Relaxed surfaces of N3Sc4Hg2 (P-3m1)

Miller indices refer to the conventional cell with roughly a = 3.2 Å, c = 14.8 Å. A slab's termination, or an adsorbate's site, needn't be the most stable one. Unless it was free, the lattice is the bulk crystal's, which may come from another functional.

A (01-13) slab (10 Hg, 15 N and 20 Sc atoms), relaxed in r2SCAN:
45
Lattice="3.2293 0 0 -1.6146 16.993 0 0 0 25.7715" pbc="T T F"
Hg 1.615 6.94 7.376
Sc 0 9.588 7.584
Hg 0 4.257 7.947
N 1.615 10.927 7.882
Sc 0 12.606 8.143
N 1.615 14.084 8.238
N 0 0.253 8.408
Sc 0 15.618 8.398
Sc 1.615 1.636 8.48
Sc 1.615 10.816 10.092
Hg 0 8.283 10.152
N 0 12.309 10.306
Hg 1.615 5.72 10.418
Sc 1.615 13.958 10.465
N 0 15.528 10.545
Sc 0 0.092 10.668
N 1.615 1.767 10.655
Sc 0 3.212 10.837
Sc 0 12.285 12.53
N 1.615 13.751 12.735
Hg 1.615 9.789 12.807
Sc 0 15.423 12.793
N 0 0 12.886
Sc 1.615 1.57 12.979
N 0 3.242 13.036
Hg 0 7.204 12.965
Sc 1.615 4.708 13.242
Sc 1.615 13.781 14.934
N 0 15.226 15.116
Sc 1.615 16.901 15.104
N 1.615 1.465 15.227
Sc 0 3.034 15.307
Hg 0 11.273 15.353
N 1.615 4.684 15.466
Hg 1.615 8.71 15.619
Sc 0 6.177 15.679
Sc 0 15.357 17.291
Sc 1.615 1.375 17.373
N 1.615 16.74 17.364
N 0 2.909 17.534
Sc 1.615 4.387 17.629
Hg 1.615 12.736 17.825
N 0 6.066 17.889
Sc 1.615 7.405 18.188
Hg 0 10.053 18.396

A (0001) slab (2 Hg, 3 N and 4 Sc atoms), relaxed in r2SCAN:
9
Lattice="3.2293 0 0 -1.6146 2.7966 0 0 0 27.161" pbc="T T F"
Hg 1.615 0.932 7.453
Sc 0 0 9.837
N 0 1.864 10.929
Sc 1.615 0.932 12.334
N 0 0 13.581
Sc 0 1.864 14.827
N 1.615 0.932 16.232
Sc 0 0 17.324
Hg 0 1.864 19.708

A (01-12) slab (8 Hg, 12 N and 16 Sc atoms), relaxed in r2SCAN:
36
Lattice="3.2293 0 0 0 15.8005 0 0 0 25.3811" pbc="T T F"
Hg 0 8.836 7.314
Sc 1.615 11.331 7.685
N 0 12.585 8.158
Sc 1.615 14.199 8.662
N 0 15.642 8.951
Sc 1.615 1.331 9.32
N 0 2.941 9.56
Hg 0 6.87 9.616
Sc 1.615 4.299 9.819
Hg 1.615 9.629 10.076
Sc 0 12.148 10.347
N 1.615 13.583 10.765
Sc 0 15.19 11.138
N 1.615 0.933 11.432
Sc 0 2.459 11.759
N 1.615 4.121 12.013
Sc 0 5.526 12.401
Hg 1.615 8.031 12.474
Hg 0 10.74 12.907
Sc 1.615 13.244 12.98
N 0 14.65 13.369
Sc 1.615 0.511 13.622
N 0 2.037 13.949
Sc 1.615 3.581 14.243
N 0 5.187 14.616
Sc 1.615 6.622 15.034
Hg 0 9.141 15.305
Sc 0 14.471 15.562
N 1.615 0.029 15.821
Hg 1.615 11.9 15.765
Sc 0 1.639 16.061
N 1.615 3.129 16.43
Sc 0 4.571 16.719
N 1.615 6.185 17.223
Sc 0 7.44 17.697
Hg 1.615 9.935 18.067

A (01-12) slab (12 Hg, 18 N and 24 Sc atoms), relaxed in r2SCAN:
54
Lattice="3.2293 0 0 0 15.8005 0 0 0 30.6122" pbc="T T F"
Hg 0 8.782 7.319
Sc 1.615 11.32 7.618
N 0 12.577 8.084
Sc 1.615 14.206 8.612
N 0 15.639 8.942
Sc 1.615 1.319 9.357
N 0 2.911 9.636
Hg 0 6.81 9.655
Sc 1.615 4.262 9.913
Hg 1.615 9.595 10.041
Sc 0 12.134 10.257
N 1.615 13.561 10.69
Sc 0 15.153 11.126
N 1.615 0.887 11.464
Sc 0 2.391 11.842
N 1.615 4.045 12.097
Sc 0 5.421 12.522
Hg 1.615 7.93 12.459
Hg 0 10.653 12.742
Sc 1.615 13.171 12.888
N 0 14.589 13.32
Sc 1.615 0.417 13.671
N 0 1.944 14.028
Sc 1.615 3.463 14.393
N 0 5.098 14.688
Sc 1.615 6.505 15.124
Hg 0 9.025 15.177
Hg 1.615 11.726 15.435
Sc 0 14.246 15.489
N 1.615 15.652 15.924
Sc 0 1.487 16.219
N 1.615 3.006 16.584
Sc 0 4.533 16.941
N 1.615 6.162 17.292
Sc 0 7.579 17.724
Hg 1.615 10.097 17.87
Sc 1.615 15.33 18.091
Hg 0 12.821 18.154
N 0 0.905 18.515
Sc 1.615 2.559 18.771
N 0 4.063 19.148
Sc 1.615 5.597 19.486
N 0 7.189 19.922
Sc 1.615 8.616 20.355
Hg 0 11.156 20.571
Sc 0 0.688 20.699
N 1.615 2.039 20.976
Hg 1.615 13.94 20.958
Sc 0 3.631 21.255
N 1.615 5.112 21.671
Sc 0 6.545 22
N 1.615 8.173 22.528
Sc 0 9.43 22.994
Hg 1.615 11.969 23.293

A (01-11) slab (8 Hg, 12 N and 16 Sc atoms), relaxed in r2SCAN with the first 16 atoms held:
36
Lattice="3.2293 0 0 -1.6146 15.0397 0 0 0 27.7146" pbc="T T F"
Sc 1.615 4.222 11.544
Sc 1.615 14.155 11.562
Hg 0 6.717 12.021
N 1.615 0.52 12.245
Hg 1.615 9.363 12.469
Sc 0 1.924 12.928
Sc 0 11.858 12.946
N 1.615 3.46 13.586
N 1.615 13.14 13.652
Sc 0 4.742 14.292
Sc 0 14.675 14.31
Hg 1.615 7.237 14.769
N 0 1.04 14.993
Hg 0 9.883 15.217
Sc 1.615 2.444 15.676
Sc 1.615 12.378 15.694
Sc 0 11.035 7.568
N 1.615 12.183 8.157
Sc 0 13.716 8.971
N 0 0.035 9.563
Hg 0 8.859 9.696
Sc 1.615 11.329 10.227
Sc 1.615 1.434 10.289
N 0 2.936 10.935
N 0 12.669 10.883
N 0 13.689 16.274
N 0 3.926 16.355
Sc 0 0.119 16.95
Sc 1.615 5.244 17.028
Hg 0 7.698 17.451
N 1.615 1.529 17.676
Sc 0 2.884 18.278
Hg 1.615 10.456 18.305
N 1.615 4.424 19.076
Sc 0 5.587 19.72
Hg 1.615 8.071 20.309

A (10-10) slab (8 Hg, 12 N and 16 Sc atoms), relaxed in r2SCAN with the first 18 atoms held:
36
Lattice="3.2293 0 0 0 14.7774 0 0 0 28.8831" pbc="T T F"
N 1.615 2.639 12.111
Hg 1.615 8.647 12.111
Sc 1.615 13.524 12.111
N 0 0 13.043
Sc 0 3.768 13.043
Sc 0 11.01 13.043
Sc 1.615 1.253 13.975
Hg 1.615 6.131 13.975
N 1.615 12.138 13.975
N 0 2.639 14.908
Hg 0 8.647 14.908
Sc 0 13.524 14.908
N 1.615 0 15.84
Sc 1.615 3.768 15.84
Sc 1.615 11.01 15.84
Sc 0 1.253 16.772
Hg 0 6.131 16.772
N 0 12.138 16.772
Sc 0 11.285 7.555
N 1.615 12.262 8.376
Hg 0 8.734 9.11
Sc 0 13.598 9.483
Sc 1.615 11.007 10.245
N 1.615 0.023 10.313
Hg 0 6.125 10.716
N 0 12.191 11.16
Sc 0 1.295 11.269
Sc 1.615 13.482 17.614
N 1.615 2.586 17.723
Hg 1.615 8.652 18.167
Sc 0 3.77 18.638
N 0 14.754 18.57
Sc 1.615 1.179 19.4
Hg 1.615 6.043 19.774
N 0 2.515 20.507
Sc 1.615 3.492 21.328

A (10-10) slab (12 Hg, 18 N and 24 Sc atoms), relaxed in r2SCAN with the first 18 atoms held:
54
Lattice="3.2293 0 0 0 14.7774 0 0 0 34.4764" pbc="T T F"
N 0 2.639 14.908
Hg 0 8.647 14.908
Sc 0 13.524 14.908
N 1.615 0 15.84
Sc 1.615 3.768 15.84
Sc 1.615 11.01 15.84
Sc 0 1.253 16.772
Hg 0 6.131 16.772
N 0 12.138 16.772
N 1.615 2.639 17.704
Hg 1.615 8.647 17.704
Sc 1.615 13.524 17.704
N 0 0 18.637
Sc 0 3.768 18.637
Sc 0 11.01 18.637
Sc 1.615 1.253 19.569
Hg 1.615 6.131 19.569
N 1.615 12.138 19.569
Sc 0 11.209 7.601
N 1.615 12.199 8.406
Hg 0 8.659 9.202
Sc 0 13.521 9.516
Sc 1.615 10.953 10.286
N 1.615 14.731 10.345
Hg 0 6.037 10.707
N 0 12.149 11.201
Sc 0 1.184 11.288
N 1.615 2.528 12.174
Hg 1.615 8.646 12.164
Sc 1.615 13.47 12.177
Sc 0 3.716 12.883
Sc 0 10.985 13.068
N 0 14.769 13.072
Hg 1.615 6.115 13.845
Sc 1.615 1.259 14.003
N 1.615 12.132 13.985
N 0 2.645 20.491
Sc 0 13.519 20.473
Hg 0 8.662 20.632
N 1.615 0.008 21.404
Sc 1.615 3.793 21.409
Sc 1.615 11.062 21.593
Sc 0 1.307 22.299
Hg 0 6.131 22.312
N 0 12.249 22.302
Sc 1.615 13.593 23.188
N 1.615 2.628 23.276
Hg 1.615 8.741 23.769
N 0 0.047 24.132
Sc 0 3.824 24.19
Sc 1.615 1.257 24.96
Hg 1.615 6.118 25.275
N 0 2.578 26.071
Sc 1.615 3.569 26.876

A (03-31) slab (24 Hg, 36 N and 48 Sc atoms), relaxed in r2SCAN with the first 68 atoms held:
108
Lattice="3.2293 0 0 -1.6146 44.4202 0 0 0 30.2417" pbc="T T F"
N 1.615 17.676 11.698
Sc 0 1.485 11.786
Sc 1.615 13.791 11.943
N 0 29.848 11.865
N 1.615 42.021 12.031
Sc 0 26.088 12.102
Hg 1.615 8.923 12.251
Hg 1.615 36.025 12.409
N 1.615 2.928 12.629
Sc 0 18.86 12.558
Sc 1.615 31.157 12.716
N 0 15.1 12.795
Sc 0 43.463 12.874
Sc 0 11.34 13.032
N 1.615 27.273 12.961
Hg 0 38.595 13.181
Hg 1.615 21.277 13.339
Sc 0 4.112 13.488
Sc 1.615 16.409 13.646
N 0 32.6 13.559
N 0 0.352 13.725
Sc 0 28.715 13.804
N 1.615 12.525 13.891
Sc 1.615 41.012 13.963
Hg 0 23.847 14.111
Hg 1.615 6.529 14.27
Sc 1.615 33.785 14.418
N 0 17.852 14.489
Sc 1.615 1.661 14.577
Sc 0 13.967 14.735
N 1.615 30.024 14.656
N 0 42.197 14.822
Sc 1.615 26.264 14.893
Hg 0 9.099 15.042
Hg 0 36.201 15.2
Sc 1.615 19.037 15.349
N 0 3.104 15.42
Sc 0 31.333 15.507
N 1.615 15.276 15.586
Sc 1.615 43.639 15.665
Sc 1.615 11.516 15.823
N 0 27.449 15.752
Hg 1.615 38.771 15.972
Hg 0 21.453 16.13
Sc 1.615 4.289 16.279
Sc 0 16.585 16.438
N 1.615 32.776 16.35
N 1.615 0.528 16.516
Sc 1.615 28.891 16.595
N 0 12.701 16.683
Sc 0 41.188 16.754
Hg 1.615 24.023 16.902
Hg 0 6.705 17.061
Sc 0 33.961 17.21
N 1.615 18.028 17.281
Sc 0 1.837 17.368
N 0 30.2 17.447
Sc 1.615 14.143 17.526
N 1.615 42.373 17.613
Sc 0 26.44 17.684
Hg 1.615 9.275 17.833
Hg 1.615 36.377 17.991
Sc 0 19.213 18.14
N 1.615 3.28 18.211
Sc 1.615 31.509 18.298
N 0 15.452 18.377
N 1.615 27.625 18.543
Sc 0 43.815 18.456
Sc 0 11.271 7.53
N 1.615 12.295 8.295
Sc 1.615 40.863 8.49
Hg 0 8.824 9.215
N 0 41.912 9.232
Sc 0 13.693 9.315
Sc 1.615 26.077 9.434
N 1.615 14.951 10.068
Sc 1.615 11.16 10.235
N 0 27.151 10.156
Sc 1.615 43.291 10.24
Hg 1.615 38.438 10.283
Sc 0 16.267 10.947
N 1.615 0.17 10.974
Hg 0 6.351 10.995
N 0 12.397 11.08
Sc 1.615 28.561 11.149
Sc 0 40.789 11.188
Hg 1.615 23.681 11.306
Hg 1.615 21.595 18.849
Sc 0 4.512 19.054
Sc 1.615 16.75 19.098
N 0 32.903 19.162
N 0 0.711 19.267
Sc 0 29.02 19.299
Hg 0 38.946 19.251
Sc 1.615 2.009 20.002
Hg 1.615 6.863 19.959
Sc 1.615 34.14 20.008
N 0 18.165 20.072
Hg 0 24.205 20.051
N 1.615 30.349 20.173
Sc 1.615 19.245 20.855
Sc 0 31.601 20.926
N 0 3.388 21.009
Hg 0 36.474 21.032
Sc 1.615 4.438 21.751
Hg 0 21.624 21.754
N 1.615 33.004 21.947
Sc 0 34.026 22.712

A (20-21) slab (16 Hg, 24 N and 32 Sc atoms), relaxed in r2SCAN with the first 46 atoms held:
72
Lattice="3.2293 0 0 1.6146 29.6868 0 0 0 30.9229" pbc="T T F"
Hg 1.615 8.169 11.868
N 1.615 29.16 11.981
Hg 3.229 20.464 12.095
Sc 1.615 13.025 12.327
N 1.615 16.9 12.694
N 3.229 26.444 12.661
Sc 1.615 0.633 13.027
Sc 3.229 10.434 13.018
Hg 1.615 22.881 13.26
N 3.229 14.185 13.373
Hg 1.615 5.489 13.487
Sc 3.229 17.936 13.728
Sc 1.615 27.737 13.719
N 3.229 1.925 14.086
N 1.615 11.469 14.053
Sc 1.615 15.344 14.419
Sc 3.229 25.145 14.41
Hg 3.229 7.906 14.652
N 3.229 28.896 14.765
Hg 1.615 20.2 14.879
Sc 1.615 2.961 15.12
Sc 3.229 12.762 15.111
N 1.615 26.181 15.445
N 3.229 16.637 15.478
Sc 3.229 0.369 15.812
Sc 1.615 10.17 15.803
Hg 3.229 22.618 16.044
N 1.615 13.921 16.158
Hg 3.229 5.225 16.271
Sc 1.615 17.672 16.512
Sc 3.229 27.473 16.504
N 3.229 11.206 16.837
N 1.615 1.662 16.87
Sc 3.229 15.081 17.204
Sc 1.615 24.882 17.195
Hg 1.615 7.642 17.436
N 1.615 28.633 17.55
Hg 3.229 19.937 17.663
Sc 3.229 2.697 17.905
Sc 1.615 12.498 17.896
N 3.229 25.917 18.229
N 1.615 16.373 18.262
Sc 1.615 0.106 18.596
Hg 1.615 22.354 18.828
N 3.229 13.658 18.942
Hg 1.615 4.962 19.055
Sc 3.229 11.259 7.584
N 1.615 12.153 8.487
Sc 3.229 25.849 8.979
Hg 3.229 8.58 9.06
Sc 3.229 13.365 9.722
N 1.615 26.768 9.875
Sc 1.615 10.718 10.236
Hg 3.229 23.18 10.368
N 1.615 14.476 10.661
Sc 3.229 27.988 11.08
N 3.229 11.795 11.255
Sc 1.615 25.363 11.633
Sc 3.229 15.645 11.734
Sc 1.615 27.172 19.189
Sc 3.229 17.454 19.29
N 3.229 1.336 19.668
Sc 1.615 14.83 19.843
N 3.229 28.342 20.262
Hg 1.615 19.638 20.555
Sc 1.615 2.412 20.687
N 3.229 16.05 21.048
Sc 1.615 29.452 21.201
Hg 3.229 4.551 21.863
Sc 1.615 16.969 21.944
N 1.615 0.977 22.436
Sc 3.229 1.872 23.339
